Relaxed crystal structures

BeP2 (I41/amd), relaxed in HSE06:
{"group": "I4_1/amd", "origin": 1, "cell": {"a": 3.534, "c": 14.921}, "sites": [["Be", "4a", 0, 0, 0], ["P", "8e", 0, 0, 0.3283]]}

BeP2 (Pna21), relaxed in HSE06:
{"group": "Pna2_1", "cell": {"a": 8.548, "b": 4.792, "c": 4.769}, "sites": [["Be", "4a", 0.1444, 0.0927, 0.235], ["P", "4a", 0.1444, 0.4195, 0.5611], ["P", "4a", -0.0012, 0.2409, 0.899]]}

BeP2 (P41212), relaxed in HSE06:
{"group": "P4_12_12", "cell": {"a": 4.782, "c": 17.082}, "sites": [["Be", "8b", 0.157, 0.6473, 0.0529], ["P", "8b", 0.8309, 0.3208, 0.0527], ["P", "8b", 0.0087, -0.0167, 0.1256]]}

BeP2 (P21/c), relaxed in HSE06:
{"group": "P2_1/c", "cell": {"a": 8.174, "b": 6.868, "c": 7.062, "beta": 102.47}, "sites": [["Be", "4e", 0.091, 0.7494, 0.3974], ["Be", "4e", 0.3872, 0.0939, 0.2223], ["P", "4e", 0.0567, 0.2538, 0.3894], ["P", "4e", 0.2401, 0.4891, 0.4384], ["P", "4e", 0.2366, 0.0135, 0.4304], ["P", "4e", 0.3886, 0.4181, 0.2211]]}

BeP2 (I41/a), relaxed in HSE06:
{"group": "I4_1/a", "origin": 1, "cell": {"a": 7.916, "c": 14.996}, "sites": [["Be", "4a", 0, 0, 0], ["Be", "16f", 0.2971, 0.3904, 0.0849], ["P", "8e", 0, 0, 0.3365], ["P", "16f", 0.8001, 0.4065, 0.0025], ["P", "16f", 0.9012, 0.196, 0.0819]]}

BeP2 (P42/ncm), relaxed in HSE06:
{"group": "P4_2/ncm", "origin": 2, "cell": {"a": 4.795, "c": 8.461}, "sites": [["Be", "4b", 0.75, 0.25, 0.75], ["P", "8i", 0.0808, 0.0808, 0.1141]]}

BeP2 (I-42d), relaxed in HSE06:
{"group": "I-42d", "cell": {"a": 4.895, "c": 17.189}, "sites": [["Be", "4a", 0, 0, 0], ["Be", "4b", 0, 0, 0.5], ["P", "16e", 0.3442, 0.1664, 0.066]]}

BeP2 (P21), relaxed in HSE06:
{"group": "P2_1", "cell": {"a": 8.31, "b": 6.738, "c": 7.067, "beta": 102.52}, "sites": [["Be", "2a", 0.0748, 0.75, 0.6531], ["Be", "2a", 0.0642, 0.7458, 0.1317], ["Be", "2a", 0.3861, 0.087, 0.9729], ["Be", "2a", 0.3841, 0.5836, 0.4719], ["P", "2a", 0.0705, 0.2461, 0.6344], ["P", "2a", 0.0809, 0.2492, 0.1547], ["P", "2a", 0.2375, -0.0057, 0.6924], ["P", "2a", 0.2359, -0.0108, 0.1762], ["P", "2a", 0.2358, 0.5015, 0.6829], ["P", "2a", 0.2394, 0.5064, 0.1851], ["P", "2a", 0.3855, 0.4249, 0.9709], ["P", "2a", 0.3849, 0.9282, 0.4717]]}
